Relaxed structures: Im-3m Nb(111) on P-3c1 Mg4Ta2O9(0001)

4 cells of Nb(111) on 3 of Mg4Ta2O9(0001), with [01-1] along [1-100]; the film is strained by −4.5% and −4.5% in the plane and +6.3% along its normal. The learned potential PET-MAD placed the film on the substrate, for up to three pairs of terminations. DFT then relaxed up to 6 Å on each side of the interface, with the rest of the substrate held and the rest of the film rigid, and the same atoms of each slab alone.

The interface (Mg36Nb52O81Ta18), relaxed in r2SCAN+rVV10:
187
Lattice="0 8.8946 0 -7.7029 -4.4473 0 0 0 46.08" pbc="T T F"
Mg -5.136 2.961 6.597
Mg 0 2.961 6.597
Mg -2.568 7.409 6.597
O -5.867 -1.52 6.984
O -3.458 0.121 6.984
O -6.083 1.387 6.981
O -0.947 1.387 6.981
O -3.299 2.927 6.984
O -6.026 4.568 6.984
O -0.89 4.568 6.984
O -3.515 5.834 6.981
O -0.732 7.375 6.984
Ta -5.136 -0.004 7.814
Ta -2.568 4.443 7.814
Ta -0.001 8.89 7.814
Mg -2.568 1.479 8.346
Mg -5.136 5.926 8.346
Mg -0.001 5.926 8.346
O -6.956 -3.149 9.3
O -4.386 -1.299 9.303
O -6.635 -0.003 9.301
O -1.5 -0.003 9.301
O -4.389 1.298 9.3
O -6.954 3.148 9.303
O -1.819 3.148 9.303
O -4.067 4.444 9.301
O -1.821 5.745 9.3
Mg -2.569 -1.483 10.169
Mg -5.136 2.964 10.169
Mg -0.001 2.964 10.169
Ta -5.135 0 10.795
Ta 0 0 10.795
Ta -2.567 4.447 10.795
O -6.103 -1.423 11.615
O -3.419 -0.127 11.615
O -5.883 1.55 11.615
O -0.748 1.55 11.615
O -3.536 3.025 11.615
O -5.987 4.32 11.615
O -0.851 4.32 11.615
O -3.316 5.997 11.615
O -0.968 7.472 11.615
Mg -5.135 -2.965 12.568
Mg -2.568 1.482 12.568
Mg 0 5.93 12.568
Mg -2.568 -1.482 13.019
Mg -5.135 2.965 13.019
Mg 0 2.965 13.019
O -6.735 -3.025 13.972
O -4.387 -1.55 13.972
O -6.852 0.127 13.972
O -1.716 0.127 13.972
O -4.167 1.423 13.972
O -6.955 2.897 13.972
O -1.819 2.897 13.972
O -4.284 4.574 13.972
O -1.6 5.87 13.972
Ta -5.135 0 14.782
Ta 0 0 14.782
Ta -2.568 4.447 14.782
Mg -5.135 -2.965 15.451
Mg -2.568 1.482 15.451
Mg 0 5.93 15.451
O -5.878 -1.287 16.283
O -3.65 0 16.283
O -5.878 1.287 16.283
O -0.743 1.287 16.283
O -3.31 3.161 16.283
O -6.217 4.447 16.283
O -1.082 4.447 16.283
O -3.31 5.734 16.283
O -0.743 7.608 16.283
Mg -2.568 -1.482 17.116
Mg -5.135 2.965 17.116
Mg 0 2.965 17.116
Ta -5.135 0 17.785
Ta 0 0 17.785
Ta -2.568 4.447 17.785
O -6.955 -2.897 18.595
O -4.167 -1.423 18.595
O -6.852 -0.127 18.595
O -1.716 -0.127 18.595
O -4.387 1.55 18.595
O -6.735 3.025 18.595
O -1.6 3.025 18.595
O -4.284 4.32 18.595
O -1.819 5.997 18.595
Mg -5.135 -2.965 19.548
Mg -2.568 1.482 19.548
Mg 0 5.93 19.548
Mg -2.568 -1.482 19.999
Mg -5.135 2.965 19.999
Mg 0 2.965 19.999
O -5.883 -1.55 20.952
O -3.419 0.127 20.952
O -6.103 1.423 20.952
O -0.968 1.423 20.952
O -3.316 2.898 20.952
O -5.987 4.574 20.952
O -0.851 4.574 20.952
O -3.536 5.87 20.952
O -0.748 7.345 20.952
Ta -2.547 4.449 21.748
Ta -5.148 0.008 21.779
Ta -7.7 4.438 21.762
Mg -5.125 -2.952 22.425
Mg -2.57 1.469 22.401
Mg -0.018 5.938 22.443
O -1.878 3.146 23.238
O -6.979 3.176 23.233
O -1.889 5.746 23.235
O -6.929 -3.142 23.27
O -4.365 -1.285 23.334
O -6.597 0.003 23.258
O -1.493 0.014 23.258
O -4.364 1.316 23.261
O -4.125 4.405 23.331
Mg -7.694 -1.449 24.066
Mg -5.26 2.942 24.137
Mg -2.526 7.401 24.246
Ta -2.684 4.389 24.723
Ta -4.981 0.055 24.802
Ta -0.063 0.076 24.76
O -0.865 4.326 25.336
O -5.836 1.581 25.471
O -0.726 1.62 25.52
O -0.913 7.471 25.479
O -3.341 -0.005 25.678
O -6.051 4.294 25.657
O -3.249 5.956 25.687
O -5.976 -1.271 25.8
Mg -7.676 1.423 26.04
O -3.274 3.218 26.066
Mg -5.129 5.882 26.462
Mg -1.243 3.017 26.792
Nb -2.707 0.631 27.639
Nb -6.354 3.462 27.771
Nb -2.513 5.808 27.85
Nb -6.331 -0.876 27.949
Nb -3.763 3.293 28.445
Nb -7.685 -3.319 28.749
Nb -7.681 1.146 28.923
Nb -3.848 -1.149 28.991
Nb -5.098 5.497 29.611
Nb -5.059 1.192 29.683
Nb -1.272 3.325 29.681
Nb -1.184 7.81 29.734
Nb -6.407 -1.099 30.82
Nb -2.529 1.124 30.757
Nb -6.324 3.379 30.772
Nb -2.556 5.521 30.782
Nb -7.668 -3.342 31.758
Nb -3.811 -1.126 31.794
Nb -7.677 1.117 31.782
Nb -3.826 3.308 31.752
Nb -5.092 1.116 32.808
Nb -1.264 3.329 32.813
Nb -5.104 5.545 32.817
Nb -1.243 7.784 32.809
Nb -6.406 -1.15 33.832
Nb -2.555 1.074 33.832
Nb -6.406 3.298 33.832
Nb -2.555 5.521 33.832
Nb -7.69 -3.374 34.834
Nb -3.839 -1.15 34.834
Nb -7.69 1.074 34.834
Nb -3.839 3.297 34.834
Nb -5.123 1.073 35.856
Nb -1.272 3.296 35.856
Nb -5.123 5.52 35.856
Nb -1.272 7.744 35.856
Nb -6.408 -1.15 36.819
Nb -2.557 1.074 36.819
Nb -6.408 3.297 36.819
Nb -2.557 5.521 36.819
Nb -7.688 -3.373 37.964
Nb -3.837 -1.15 37.964
Nb -7.688 1.074 37.964
Nb -3.837 3.298 37.964
Nb -5.119 1.072 38.836
Nb -1.267 3.296 38.836
Nb -5.119 5.519 38.836
Nb -1.267 7.743 38.836
Nb -6.412 -1.16 39.638
Nb -2.561 1.064 39.638
Nb -6.412 3.288 39.638
Nb -2.561 5.511 39.638

The strained slab of Im-3m Nb(111) alone (Nb52), relaxed in r2SCAN+rVV10:
52
Lattice="0 8.8946 0 -7.7029 -4.4473 0 0 0 25.6" pbc="T T F"
Nb -6.195 -1.227 6.936
Nb -2.343 0.997 6.936
Nb -6.195 3.22 6.936
Nb -2.343 5.444 6.936
Nb -7.484 -3.461 7.775
Nb -3.632 -1.238 7.775
Nb -7.484 0.986 7.775
Nb -3.632 3.21 7.775
Nb -4.905 1.006 8.652
Nb -1.054 3.23 8.652
Nb -4.905 5.453 8.652
Nb -1.054 7.677 8.652
Nb -6.196 -1.231 9.763
Nb -2.345 0.993 9.763
Nb -6.196 3.216 9.763
Nb -2.345 5.44 9.763
Nb -7.486 -3.465 10.727
Nb -3.635 -1.241 10.727
Nb -7.486 0.982 10.727
Nb -3.635 3.206 10.727
Nb -4.916 0.985 11.782
Nb -1.065 3.209 11.782
Nb -4.916 5.433 11.782
Nb -1.065 7.656 11.782
Nb -6.227 -1.283 12.801
Nb -2.375 0.941 12.801
Nb -6.227 3.165 12.801
Nb -2.375 5.388 12.801
Nb -7.511 -3.507 13.802
Nb -3.659 -1.283 13.802
Nb -7.511 0.941 13.802
Nb -3.659 3.164 13.802
Nb -4.943 0.94 14.824
Nb -1.092 3.163 14.824
Nb -4.943 5.387 14.824
Nb -1.092 7.611 14.824
Nb -6.228 -1.283 15.788
Nb -2.377 0.941 15.788
Nb -6.228 3.165 15.788
Nb -2.377 5.388 15.788
Nb -7.509 -3.506 16.932
Nb -3.657 -1.282 16.932
Nb -7.509 0.941 16.932
Nb -3.657 3.165 16.932
Nb -4.939 0.939 17.804
Nb -1.088 3.163 17.804
Nb -4.939 5.386 17.804
Nb -1.088 7.61 17.804
Nb -6.233 -1.292 18.606
Nb -2.381 0.931 18.606
Nb -6.233 3.155 18.606
Nb -2.381 5.378 18.606
